Relaxed structures from a DFT study of these cases:
- HfCl4 adsorbed on a full inhibitor layer of (dimethylamino)trimethylsilane (bound by SiMe3(NMe2) → SiC5H14N* + ½ H2; 2.0 per nm²) on bare Co(0001)
- the reaction [C5H14NSi]* + HfCl4 → Cl* + [C5H14NSi]HfCl3* at a full inhibitor layer of (dimethylamino)trimethylsilane (bound by SiMe3(NMe2) → SiC5H14N* + ½ H2; 2.0 per nm²) on bare Co(0001)
- the reaction HfCl4 → HfCl4* (between the inhibitors) at a full inhibitor layer of (dimethylamino)trimethylsilane (bound by SiMe3(NMe2) → SiC5H14N* + ½ H2; 2.0 per nm²) on bare Co(0001)
- HfCl4 adsorbed on a full inhibitor layer of (dimethylamino)trimethylsilane (bound by SiMe3(NMe2) → SiC5H14N* + ½ H2; 2.0 per nm²), less one molecule per cell, on bare Co(0001)
- the reaction HfCl4 → HfCl3* + Cl* at a full inhibitor layer of (dimethylamino)trimethylsilane (bound by SiMe3(NMe2) → SiC5H14N* + ½ H2; 2.0 per nm²), less one molecule per cell, on bare Co(0001)

They can include metastable forms and reference structures, such as a clean host or a free molecule. Learned potentials proposed many of the starting structures, and made any amorphous part.

A slab (C15Cl4Co112H42HfN3Si3, net moment 200.5 μB), relaxed in r2SCAN+rVV10 with the first 56 atoms held:
180
Lattice="13.0347 0 0 -6.5174 11.2884 0 0 0 27.5" pbc="T T F"
Co 3.724 0.537 6
Co 10.242 0.537 6
Co -0.466 1.344 6
Co 6.052 1.344 6
Co 1.862 2.15 6
Co 8.38 2.15 6
Co 4.19 2.957 6
Co 10.707 2.957 6
Co 0 3.763 6
Co 6.517 3.763 6
Co 2.328 4.569 6
Co 8.845 4.569 6
Co -1.862 5.375 6
Co 4.655 5.375 6
Co 0.465 6.182 6
Co 6.983 6.182 6
Co -3.724 6.988 6
Co 2.793 6.988 6
Co -1.397 7.794 6
Co 5.121 7.794 6
Co 0.931 8.601 6
Co 7.448 8.601 6
Co -3.259 9.407 6
Co 3.259 9.407 6
Co -0.931 10.213 6
Co 5.586 10.213 6
Co -5.121 11.02 6
Co 1.397 11.02 6
Co 5.121 0.269 8.001
Co 11.638 0.269 8.001
Co 0.931 1.075 8.001
Co 7.448 1.075 8.001
Co 3.259 1.881 8.001
Co 9.776 1.881 8.001
Co -0.931 2.688 8.001
Co 5.586 2.688 8.001
Co 1.397 3.494 8.001
Co 7.914 3.494 8.001
Co 3.724 4.3 8.001
Co 10.242 4.3 8.001
Co -0.465 5.107 8.001
Co 6.052 5.107 8.001
Co 1.862 5.913 8.001
Co 8.38 5.913 8.001
Co -2.328 6.719 8.001
Co 4.19 6.719 8.001
Co 0 7.526 8.001
Co 6.517 7.526 8.001
Co -4.19 8.332 8.001
Co 2.328 8.332 8.001
Co -1.862 9.138 8.001
Co 4.655 9.138 8.001
Co 0.466 9.945 8.001
Co 6.983 9.945 8.001
Co -3.724 10.751 8.001
Co 2.793 10.751 8.001
Co 10.243 0.541 10.048
Co -0.452 1.35 10.021
Co 1.873 2.161 10.043
Co 2.348 4.574 10.037
Co 4.67 5.382 10.048
Co 6.975 6.183 10.039
Co -3.71 6.988 10.039
Co 2.783 7.003 10.05
Co 0.942 8.606 10.036
Co 7.461 8.598 10.027
Co -5.114 11.024 10.031
Co 3.751 0.546 10.089
Co 6.045 1.336 10.132
Co 8.376 2.151 10.09
Co 4.207 2.952 10.07
Co 10.715 2.966 10.053
Co 0.003 3.801 10.086
Co 6.536 3.764 10.093
Co 8.857 4.562 10.055
Co -1.838 5.387 10.092
Co 0.446 6.164 10.085
Co -1.403 7.817 10.065
Co 5.111 7.826 10.084
Co -3.252 9.415 10.054
Co 3.276 9.409 10.098
Co -0.939 10.239 10.076
Co 5.571 10.189 10.071
Co 1.415 11.041 10.061
Co 11.677 0.274 11.922
Co 0.945 1.078 11.942
Co -0.89 2.672 11.947
Co 1.869 5.918 11.946
Co 8.356 5.926 11.922
Co 4.19 6.707 11.94
Co 0.019 7.547 11.939
Co -4.196 8.333 11.94
Co 6.992 9.937 11.933
Co 0.474 9.967 11.917
Co 3.247 1.879 11.996
Co 9.85 1.874 11.972
Co 1.411 3.498 11.962
Co 7.971 3.52 12.033
Co 3.711 4.303 11.959
Co 10.276 4.324 11.992
Co 6.042 5.115 12.025
Co -2.348 6.744 12.017
Co 6.527 7.529 11.955
Co 2.326 8.332 12.029
Co -1.88 9.151 12.011
Co 2.809 10.736 12.006
Co -3.749 10.764 11.961
Co 7.45 1.057 12.085
Co 5.568 2.697 12.064
Co 4.686 9.122 12.245
Co 5.111 0.233 12.258
Co -0.437 5.107 12.269
C -2.071 5.471 13.714
C 3.128 9.482 13.767
Cl 8.668 2.138 13.904
H -1.735 9.308 13.857
H 10.288 4.655 14.042
H -2.585 6.41 14.027
H 11.356 0.114 14.066
H -0.514 7.446 14.084
H 2.465 8.66 14.1
C -1.399 10.367 14.064
H 2.665 10.422 14.125
H -4.04 11.159 14.121
Cl 5.773 3.987 14.16
H 3.514 6.244 14.275
N 4.487 9.333 14.316
Hf 4.921 1.545 14.443
N -0.753 5.364 14.367
H 6.835 6.989 14.448
H -0.379 10.246 14.448
H 0.155 2.23 14.549
H 11.415 2.25 14.606
C -0.269 6.672 14.828
H -3.872 9.51 14.757
C 5.005 10.615 14.814
H 0.811 6.646 14.951
H 6.08 10.548 14.993
C -3.685 10.565 14.978
C -0.71 2.464 15.175
Cl 2.861 2.461 15.205
N -2.252 10.806 15.236
C 3.667 6.596 15.303
C 6.623 7.544 15.369
H 7.28 8.416 15.389
Si 4.834 8.023 15.505
H 2.693 6.859 15.723
H 4.488 10.929 15.729
Si -0.718 4.214 15.761
H -0.742 6.968 15.774
H -4.274 10.885 15.84
H 4.051 5.746 15.875
H -0.695 1.798 16.044
H -2.803 7.873 16.04
Cl 6.503 1.548 16.25
H 1.68 4.708 16.206
H 6.892 6.899 16.212
H 0.286 8.919 16.158
H 9.876 4.087 16.277
C -2.273 4.501 16.763
C 0.769 4.634 16.799
Si -1.831 10.05 16.841
H -2.46 5.559 16.957
C -2.829 8.466 16.958
C -0.031 9.573 16.972
H 0.64 10.429 17.005
H -3.878 8.651 17.195
C 4.499 8.717 17.215
H 0.631 5.57 17.347
H 3.501 9.162 17.275
H 0.928 3.839 17.532
H 5.222 9.469 17.533
H -2.172 4.003 17.732
H -2.417 7.848 17.761
H 4.533 7.898 17.939
H 0.086 9.006 17.902
H 3.091 0.233 18.024
C -2.398 11.192 18.195
H 4.747 0.789 18.277
H -2.38 10.659 19.149

A slab (C15Cl4Co112H42HfN3Si3, net moment 200.4 μB), relaxed in r2SCAN+rVV10 with the first 56 atoms held:
180
Lattice="13.0347 0 0 -6.5174 11.2884 0 0 0 27.5" pbc="T T F"
Co 3.724 0.537 6
Co 10.242 0.537 6
Co -0.466 1.344 6
Co 6.052 1.344 6
Co 1.862 2.15 6
Co 8.38 2.15 6
Co 4.19 2.957 6
Co 10.707 2.957 6
Co 0 3.763 6
Co 6.517 3.763 6
Co 2.328 4.569 6
Co 8.845 4.569 6
Co -1.862 5.375 6
Co 4.655 5.375 6
Co 0.465 6.182 6
Co 6.983 6.182 6
Co -3.724 6.988 6
Co 2.793 6.988 6
Co -1.397 7.794 6
Co 5.121 7.794 6
Co 0.931 8.601 6
Co 7.448 8.601 6
Co -3.259 9.407 6
Co 3.259 9.407 6
Co -0.931 10.213 6
Co 5.586 10.213 6
Co -5.121 11.02 6
Co 1.397 11.02 6
Co 5.121 0.269 8.001
Co 11.638 0.269 8.001
Co 0.931 1.075 8.001
Co 7.448 1.075 8.001
Co 3.259 1.881 8.001
Co 9.776 1.881 8.001
Co -0.931 2.688 8.001
Co 5.586 2.688 8.001
Co 1.397 3.494 8.001
Co 7.914 3.494 8.001
Co 3.724 4.3 8.001
Co 10.242 4.3 8.001
Co -0.465 5.107 8.001
Co 6.052 5.107 8.001
Co 1.862 5.913 8.001
Co 8.38 5.913 8.001
Co -2.328 6.719 8.001
Co 4.19 6.719 8.001
Co 0 7.526 8.001
Co 6.517 7.526 8.001
Co -4.19 8.332 8.001
Co 2.328 8.332 8.001
Co -1.862 9.138 8.001
Co 4.655 9.138 8.001
Co 0.466 9.945 8.001
Co 6.983 9.945 8.001
Co -3.724 10.751 8.001
Co 2.793 10.751 8.001
Co -0.454 1.346 10.036
Co 1.85 2.166 10.035
Co 4.21 2.978 10.045
Co 6.98 6.188 10.033
Co -3.71 6.989 10.041
Co -1.393 7.805 10.045
Co 0.946 8.611 10.048
Co 7.455 8.599 10.036
Co -3.263 9.406 10.036
Co -5.11 11.025 10.041
Co 3.763 0.528 10.057
Co 10.243 0.546 10.062
Co 6.046 1.328 10.098
Co 8.385 2.159 10.079
Co 10.715 2.971 10.06
Co 0.014 3.8 10.11
Co 6.541 3.758 10.063
Co 2.35 4.559 10.092
Co 8.857 4.566 10.061
Co -1.84 5.386 10.092
Co 4.653 5.376 10.058
Co 0.452 6.164 10.088
Co 2.79 7.001 10.054
Co 5.113 7.82 10.091
Co 3.283 9.409 10.096
Co -0.935 10.242 10.076
Co 5.574 10.193 10.085
Co 1.415 11.031 10.062
Co 11.677 0.29 11.94
Co 3.27 1.843 11.905
Co 1.863 5.939 11.943
Co 8.353 5.927 11.931
Co 0.013 7.56 11.944
Co -4.191 8.345 11.942
Co -1.888 9.146 11.936
Co 7.012 9.94 11.948
Co 0.979 1.056 11.972
Co 7.464 1.079 12.004
Co 9.829 1.89 11.996
Co -0.895 2.673 11.957
Co 5.579 2.69 11.981
Co 1.417 3.459 12.048
Co 7.917 3.543 12.038
Co 10.267 4.328 11.999
Co 6.049 5.108 11.96
Co 4.207 6.696 11.961
Co -2.349 6.76 12.013
Co 6.525 7.528 11.966
Co 2.34 8.334 12.028
Co 0.438 9.968 11.951
Co 2.8 10.739 12.001
Co -3.706 10.755 11.987
Co 3.738 4.268 12.083
Co -0.454 5.114 12.243
Co 4.695 9.14 12.243
Co 5.127 0.27 12.284
C -2.03 5.535 13.707
C 3.165 9.503 13.771
Cl 8.507 2.208 13.909
H 11.278 0.251 13.99
H -2.718 4.729 14.033
H -2.543 6.481 14.012
H -0.368 7.472 14.041
Cl 2.528 3.84 14.124
H 2.543 8.671 14.149
H -0.217 10.136 14.097
H 2.669 10.445 14.088
C -0.68 11.137 14.216
Hf 3.881 1.52 14.348
H 3.786 6.41 14.279
N 4.536 9.451 14.297
N -0.725 5.408 14.384
H -3.112 9.914 14.383
H 6.635 0.535 14.494
H 7.069 7.26 14.488
H -0.235 2.284 14.599
H 11.04 2.443 14.791
C -0.188 6.704 14.813
C 4.989 10.774 14.75
H 6.064 10.78 14.93
H 0.886 6.624 14.98
H -1.884 8.958 15.217
C -1.031 2.587 15.285
C 3.976 6.686 15.323
H 7.41 8.817 15.252
C -2.49 9.867 15.287
Cl 5.432 3.012 15.383
C 6.837 7.891 15.354
N -1.62 11.058 15.385
Si 5.013 8.209 15.515
Cl 1.942 0.903 15.642
H -0.676 7.063 15.731
H 4.456 11.084 15.657
Si -0.834 4.334 15.836
H 4.483 5.828 15.775
H 3.008 6.797 15.82
H -3.153 9.813 16.149
H -0.99 1.921 16.151
H 7.191 7.367 16.249
H 9.747 4.58 16.287
H 8.07 0.083 16.356
H 1.595 4.515 16.431
H 7.351 1.672 16.64
C -2.36 4.865 16.789
H 0.182 8.84 16.821
C 0.64 4.606 16.945
C 7.366 0.64 16.981
H -2.391 5.944 16.965
Si -0.819 11.104 17.02
C 4.658 8.926 17.211
H 3.637 9.315 17.277
H 0.597 5.581 17.438
C -0.477 9.337 17.539
H 5.345 9.728 17.49
H 0.617 3.841 17.728
H -1.37 8.722 17.669
H -2.356 4.38 17.77
H 7.754 0.621 18.005
H 4.359 1.674 17.954
H 4.752 8.133 17.958
H 3.543 0.133 18.205
C 4.518 0.624 18.205
H 0.052 9.358 18.495
H 4.922 0.573 19.22

A slab (C15Co112H42N3Si3, net moment 200.5 μB), relaxed in r2SCAN+rVV10 with the first 56 atoms held:
175
Lattice="13.0347 0 0 -6.5174 11.2884 0 0 0 25" pbc="T T F"
Co 3.724 0.537 6
Co 10.242 0.537 6
Co -0.466 1.344 6
Co 6.052 1.344 6
Co 1.862 2.15 6
Co 8.38 2.15 6
Co 4.19 2.957 6
Co 10.707 2.957 6
Co 0 3.763 6
Co 6.517 3.763 6
Co 2.328 4.569 6
Co 8.845 4.569 6
Co -1.862 5.375 6
Co 4.655 5.375 6
Co 0.465 6.182 6
Co 6.983 6.182 6
Co -3.724 6.988 6
Co 2.793 6.988 6
Co -1.397 7.794 6
Co 5.121 7.794 6
Co 0.931 8.601 6
Co 7.448 8.601 6
Co -3.259 9.407 6
Co 3.259 9.407 6
Co -0.931 10.213 6
Co 5.586 10.213 6
Co -5.121 11.02 6
Co 1.397 11.02 6
Co 5.121 0.269 8.001
Co 11.638 0.269 8.001
Co 0.931 1.075 8.001
Co 7.448 1.075 8.001
Co 3.259 1.881 8.001
Co 9.776 1.881 8.001
Co -0.931 2.688 8.001
Co 5.586 2.688 8.001
Co 1.397 3.494 8.001
Co 7.914 3.494 8.001
Co 3.724 4.3 8.001
Co 10.242 4.3 8.001
Co -0.465 5.107 8.001
Co 6.052 5.107 8.001
Co 1.862 5.913 8.001
Co 8.38 5.913 8.001
Co -2.328 6.719 8.001
Co 4.19 6.719 8.001
Co 0 7.526 8.001
Co 6.517 7.526 8.001
Co -4.19 8.332 8.001
Co 2.328 8.332 8.001
Co -1.862 9.138 8.001
Co 4.655 9.138 8.001
Co 0.466 9.945 8.001
Co 6.983 9.945 8.001
Co -3.724 10.751 8.001
Co 2.793 10.751 8.001
Co -0.452 1.354 10.033
Co 1.872 2.16 10.047
Co 4.199 2.963 10.046
Co 6.531 3.765 10.043
Co 2.339 4.574 10.043
Co 4.665 5.386 10.04
Co 6.99 6.19 10.038
Co -1.396 7.793 10.043
Co 7.46 8.603 10.039
Co -3.259 9.418 10.035
Co -5.114 11.032 10.041
Co 3.763 0.542 10.092
Co 10.244 0.541 10.05
Co 6.054 1.333 10.101
Co 8.372 2.145 10.059
Co 10.71 2.969 10.066
Co -0.002 3.794 10.096
Co 8.865 4.569 10.059
Co -1.841 5.373 10.113
Co 0.449 6.159 10.09
Co -3.707 6.987 10.051
Co 2.789 7.002 10.057
Co 5.116 7.823 10.091
Co 0.944 8.615 10.056
Co 3.283 9.406 10.096
Co -0.926 10.243 10.09
Co 5.576 10.197 10.088
Co 1.419 11.024 10.077
Co 11.669 0.3 11.94
Co 8.354 5.913 11.948
Co 0.027 7.553 11.936
Co -4.19 8.337 11.949
Co -1.89 9.111 11.925
Co 0.957 1.083 11.97
Co 7.452 1.072 12.035
Co 3.26 1.888 11.973
Co 9.773 1.886 11.956
Co -0.911 2.673 11.965
Co 5.578 2.73 11.959
Co 1.411 3.502 11.976
Co 7.921 3.49 11.968
Co 3.72 4.299 11.959
Co 10.239 4.294 12.049
Co 6.063 5.107 11.958
Co 1.881 5.918 11.954
Co -2.347 6.724 12.025
Co 4.21 6.686 11.959
Co 6.536 7.527 11.964
Co 2.349 8.333 12.03
Co 7.01 9.947 11.951
Co 0.449 9.964 11.998
Co -3.728 10.758 11.962
Co 2.839 10.751 12.008
Co 4.705 9.127 12.235
Co 5.104 0.296 12.262
Co -0.44 5.105 12.268
C -2.046 5.52 13.759
C 3.199 9.476 13.778
C 0.078 11.187 13.761
H -0.433 7.5 14.024
H 11.35 0.167 14.058
H 7.282 0.681 14.135
H -2.694 4.692 14.107
H -2.561 6.449 14.088
H 2.55 8.658 14.141
H -1.688 9.274 14.067
H 0.508 10.207 14.061
H 2.742 10.426 14.114
N 5.248 0.043 14.334
H 5.335 3.456 14.324
H 4.327 5.995 14.305
N 4.568 9.373 14.314
N -0.701 5.432 14.367
H 7.116 7.219 14.545
H -0.085 2.17 14.552
H 11.211 2.414 14.738
H 2.699 1.877 14.781
C -0.21 6.749 14.797
C -1.802 10.055 14.832
C 5.046 10.674 14.803
H 6.876 2.827 14.919
H 0.869 6.719 14.936
H -2.868 10.145 15.042
H 6.125 10.654 14.963
C -0.858 2.54 15.236
C 5.814 2.924 15.155
C 4.06 6.517 15.231
H 2.978 6.661 15.231
C 6.839 7.807 15.427
H 7.411 8.737 15.386
Si 5.003 8.092 15.498
Si 4.974 1.321 15.563
C 3.136 1.542 15.73
Si -0.555 4.291 15.741
H 1.916 4.389 15.668
H -0.698 7.09 15.723
H -1.266 9.722 15.73
H 4.531 10.967 15.727
H 2.618 0.63 16.038
H 5.731 3.568 16.039
H -0.855 1.91 16.132
H 4.299 5.844 16.063
H 7.157 7.25 16.314
C 1.156 4.499 16.447
H 2.933 2.309 16.48
H 10.18 4.685 16.603
H 1.295 5.467 16.932
H 6.745 0.338 17.009
C -1.846 4.771 17.013
C 5.72 0.69 17.166
H 1.327 3.726 17.2
C 4.525 8.738 17.195
H 3.489 9.089 17.213
H -1.721 5.788 17.389
H 5.162 9.558 17.533
H -1.367 11.163 17.615
H 5.766 1.502 17.897
H -1.783 4.096 17.871
H 4.61 7.932 17.929

A slab (C10Cl4Co112H28HfN2Si2, net moment 199.9 μB), relaxed in r2SCAN+rVV10 with the first 56 atoms held:
159
Lattice="13.0347 0 0 -6.5174 11.2884 0 0 0 25" pbc="T T F"
Co 3.724 0.537 6
Co 10.242 0.537 6
Co -0.466 1.344 6
Co 6.052 1.344 6
Co 1.862 2.15 6
Co 8.38 2.15 6
Co 4.19 2.957 6
Co 10.707 2.957 6
Co 0 3.763 6
Co 6.517 3.763 6
Co 2.328 4.569 6
Co 8.845 4.569 6
Co -1.862 5.375 6
Co 4.655 5.375 6
Co 0.465 6.182 6
Co 6.983 6.182 6
Co -3.724 6.988 6
Co 2.793 6.988 6
Co -1.397 7.794 6
Co 5.121 7.794 6
Co 0.931 8.601 6
Co 7.448 8.601 6
Co -3.259 9.407 6
Co 3.259 9.407 6
Co -0.931 10.213 6
Co 5.586 10.213 6
Co -5.121 11.02 6
Co 1.397 11.02 6
Co 5.121 0.269 8.001
Co 11.638 0.269 8.001
Co 0.931 1.075 8.001
Co 7.448 1.075 8.001
Co 3.259 1.881 8.001
Co 9.776 1.881 8.001
Co -0.931 2.688 8.001
Co 5.586 2.688 8.001
Co 1.397 3.494 8.001
Co 7.914 3.494 8.001
Co 3.724 4.3 8.001
Co 10.242 4.3 8.001
Co -0.465 5.107 8.001
Co 6.052 5.107 8.001
Co 1.862 5.913 8.001
Co 8.38 5.913 8.001
Co -2.328 6.719 8.001
Co 4.19 6.719 8.001
Co 0 7.526 8.001
Co 6.517 7.526 8.001
Co -4.19 8.332 8.001
Co 2.328 8.332 8.001
Co -1.862 9.138 8.001
Co 4.655 9.138 8.001
Co 0.466 9.945 8.001
Co 6.983 9.945 8.001
Co -3.724 10.751 8.001
Co 2.793 10.751 8.001
Co -0.46 1.348 10.05
Co 1.874 2.153 10.047
Co 6.52 3.76 10.048
Co 2.333 4.569 10.037
Co 8.83 4.574 10.026
Co -1.828 5.386 10.043
Co 6.986 6.188 10.048
Co -3.716 6.989 10.048
Co -1.389 7.815 10.039
Co 7.455 8.599 10.045
Co -5.111 11.02 10.045
Co 1.404 11.019 10.033
Co 3.741 0.543 10.106
Co 10.235 0.559 10.063
Co 6.033 1.326 10.093
Co 8.389 2.157 10.083
Co 10.719 2.938 10.073
Co 4.187 2.958 10.058
Co -0.017 3.776 10.092
Co 4.659 5.395 10.053
Co 0.462 6.179 10.07
Co 2.797 6.992 10.071
Co 5.12 7.809 10.107
Co 0.949 8.606 10.054
Co -3.256 9.425 10.063
Co 3.287 9.402 10.104
Co -0.939 10.244 10.096
Co 5.571 10.194 10.079
Co 11.631 0.255 11.939
Co 0.922 1.068 11.935
Co 10.231 4.332 11.906
Co 1.859 5.882 11.943
Co 2.781 10.773 11.943
Co 7.437 1.07 11.952
Co 3.251 1.896 12.019
Co -0.904 2.662 12.045
Co 5.601 2.723 11.959
Co 1.415 3.497 11.95
Co 7.93 3.521 11.99
Co 3.738 4.313 11.954
Co 6.05 5.12 11.957
Co 8.402 5.905 11.977
Co -2.34 6.719 11.96
Co 4.191 6.729 12.032
Co 0.009 7.543 11.952
Co 6.568 7.509 11.968
Co -4.179 8.341 11.952
Co 2.334 8.32 12.03
Co -1.854 9.113 11.968
Co 0.47 9.946 11.961
Co 6.996 9.938 11.958
Co -3.724 10.756 12.025
Co 9.756 1.901 12.089
Co -0.467 5.136 12.093
Co 4.688 9.135 12.243
Co 5.133 0.266 12.262
C 3.541 0.652 13.745
C 3.613 8.038 13.742
H 3.091 1.615 14.069
H 5.266 2.565 14.142
H 3.933 7.036 14.088
H 2.553 8.163 14.061
H 2.878 10.496 14.102
H -3.669 11.149 14.088
Hf -2.235 4.015 14.236
H 7.157 7.055 14.193
H -1.835 8.387 14.154
N 4.882 0.484 14.318
N 4.459 9.096 14.294
Cl 9.141 2.141 14.49
Cl -0.526 2.23 14.491
Cl -0.297 5.577 14.488
H -5.648 10.17 14.551
H 0.759 9.739 14.699
H -3.372 8.988 14.803
C 3.697 10.252 14.794
C 5.415 1.747 14.864
H 4.344 11.126 14.872
H 5.816 6.184 14.956
C -2.307 8.878 15.019
H 6.483 1.658 15.053
C 6.515 7.014 15.085
Si 5.72 8.631 15.502
Si -1.434 10.436 15.518
C 6.962 10.011 15.551
C 0.387 10.116 15.659
H 4.89 2.034 15.784
Cl 9.558 5.314 15.797
H -2.213 8.161 15.843
H 3.236 10.038 15.763
H 7.183 6.752 15.912
H 0.961 11.007 15.918
H 6.536 10.958 15.885
H -5.254 9.747 16.228
H 0.581 9.35 16.415
H 3.34 0.146 16.985
H 3.977 7.799 17.072
C -2.169 11.037 17.131
C 4.854 8.448 17.151
H 4.95 0.523 17.61
H 4.535 9.401 17.575
H -2.245 10.199 17.828
H 5.538 7.982 17.865

A slab (C10Cl4Co112H28HfN2Si2, net moment 200.2 μB), relaxed in r2SCAN+rVV10 with the first 56 atoms held:
159
Lattice="13.0347 0 0 -6.5174 11.2884 0 0 0 25" pbc="T T F"
Co 3.724 0.537 6
Co 10.242 0.537 6
Co -0.466 1.344 6
Co 6.052 1.344 6
Co 1.862 2.15 6
Co 8.38 2.15 6
Co 4.19 2.957 6
Co 10.707 2.957 6
Co 0 3.763 6
Co 6.517 3.763 6
Co 2.328 4.569 6
Co 8.845 4.569 6
Co -1.862 5.375 6
Co 4.655 5.375 6
Co 0.465 6.182 6
Co 6.983 6.182 6
Co -3.724 6.988 6
Co 2.793 6.988 6
Co -1.397 7.794 6
Co 5.121 7.794 6
Co 0.931 8.601 6
Co 7.448 8.601 6
Co -3.259 9.407 6
Co 3.259 9.407 6
Co -0.931 10.213 6
Co 5.586 10.213 6
Co -5.121 11.02 6
Co 1.397 11.02 6
Co 5.121 0.269 8.001
Co 11.638 0.269 8.001
Co 0.931 1.075 8.001
Co 7.448 1.075 8.001
Co 3.259 1.881 8.001
Co 9.776 1.881 8.001
Co -0.931 2.688 8.001
Co 5.586 2.688 8.001
Co 1.397 3.494 8.001
Co 7.914 3.494 8.001
Co 3.724 4.3 8.001
Co 10.242 4.3 8.001
Co -0.465 5.107 8.001
Co 6.052 5.107 8.001
Co 1.862 5.913 8.001
Co 8.38 5.913 8.001
Co -2.328 6.719 8.001
Co 4.19 6.719 8.001
Co 0 7.526 8.001
Co 6.517 7.526 8.001
Co -4.19 8.332 8.001
Co 2.328 8.332 8.001
Co -1.862 9.138 8.001
Co 4.655 9.138 8.001
Co 0.466 9.945 8.001
Co 6.983 9.945 8.001
Co -3.724 10.751 8.001
Co 2.793 10.751 8.001
Co -0.45 1.328 10.027
Co 10.694 2.974 10.047
Co 6.522 3.765 10.034
Co 2.336 4.569 10.039
Co 4.656 5.397 10.049
Co 7.001 6.183 10.04
Co -1.399 7.803 10.041
Co 7.451 8.608 10.036
Co 1.413 11.018 10.036
Co 3.745 0.544 10.107
Co 10.251 0.555 10.056
Co 6.037 1.327 10.095
Co 1.87 2.146 10.062
Co 8.385 2.148 10.054
Co 4.187 2.956 10.056
Co 0.001 3.784 10.054
Co 8.853 4.578 10.077
Co -1.84 5.374 10.111
Co 0.459 6.182 10.064
Co -3.713 6.992 10.072
Co 2.792 6.996 10.07
Co 5.113 7.811 10.099
Co 0.95 8.612 10.051
Co -3.251 9.431 10.063
Co 3.288 9.406 10.107
Co -0.931 10.246 10.093
Co 5.567 10.194 10.1
Co -5.108 11.025 10.066
Co -0.931 2.676 11.929
Co 6.048 5.121 11.946
Co 1.866 5.891 11.939
Co 0.011 7.546 11.94
Co 6.561 7.511 11.942
Co -4.196 8.38 11.941
Co 11.641 0.282 11.976
Co 0.89 1.093 11.988
Co 7.461 1.07 11.958
Co 3.247 1.9 12.022
Co 9.79 1.899 12.015
Co 5.601 2.721 11.953
Co 1.405 3.484 11.963
Co 7.903 3.47 11.955
Co 3.727 4.305 11.953
Co 10.249 4.299 12.043
Co 8.384 5.908 12.017
Co -2.331 6.726 12.017
Co 4.182 6.723 12.026
Co 2.343 8.345 12.035
Co -1.842 9.118 11.964
Co 0.479 9.953 11.965
Co 6.987 9.954 11.97
Co -3.721 10.773 12.036
Co 2.797 10.787 11.952
Co -0.405 5.111 12.089
Co 5.146 0.274 12.252
Co 4.701 9.122 12.265
C 3.589 0.666 13.758
C 3.616 8.024 13.755
Cl 9.723 5.645 13.943
H 3.879 6.985 14.043
H 3.134 1.625 14.08
H 5.224 2.622 14.108
H 2.575 8.194 14.103
H -3.603 11.162 14.132
H 6.734 6.465 14.188
H -1.505 8.423 14.205
H 3.212 10.629 14.182
N 4.95 0.526 14.298
Hf -1.127 3.178 14.268
N 4.549 8.983 14.346
H -5.378 9.528 14.547
Cl -0.072 5.307 14.671
C 5.482 1.807 14.804
H -3.106 8.941 14.758
H 0.957 10.066 14.752
H 6.568 1.761 14.888
C 3.906 10.184 14.907
C -2.052 8.896 15.033
H 4.665 10.935 15.129
H 5.419 5.875 15.214
C 6.246 6.588 15.164
Cl 9.921 2.377 15.308
Cl 0.492 1.832 15.364
Si 5.748 8.336 15.541
Si -1.312 10.52 15.532
C 7.217 9.467 15.551
C 0.525 10.33 15.724
H 5.039 2.072 15.772
H 3.337 9.952 15.813
H 6.986 6.294 15.916
H -1.963 8.208 15.882
H 6.969 10.481 15.868
H 1.032 11.228 16.081
H -5.057 9.072 16.23
H 0.744 9.515 16.42
H 3.339 0.137 16.893
C -2.154 11.1 17.099
H 3.944 7.805 17.17
C 4.904 8.327 17.211
H 4.887 0.634 17.589
H 4.731 9.328 17.611
H -2.211 10.275 17.813
H 5.534 7.79 17.925
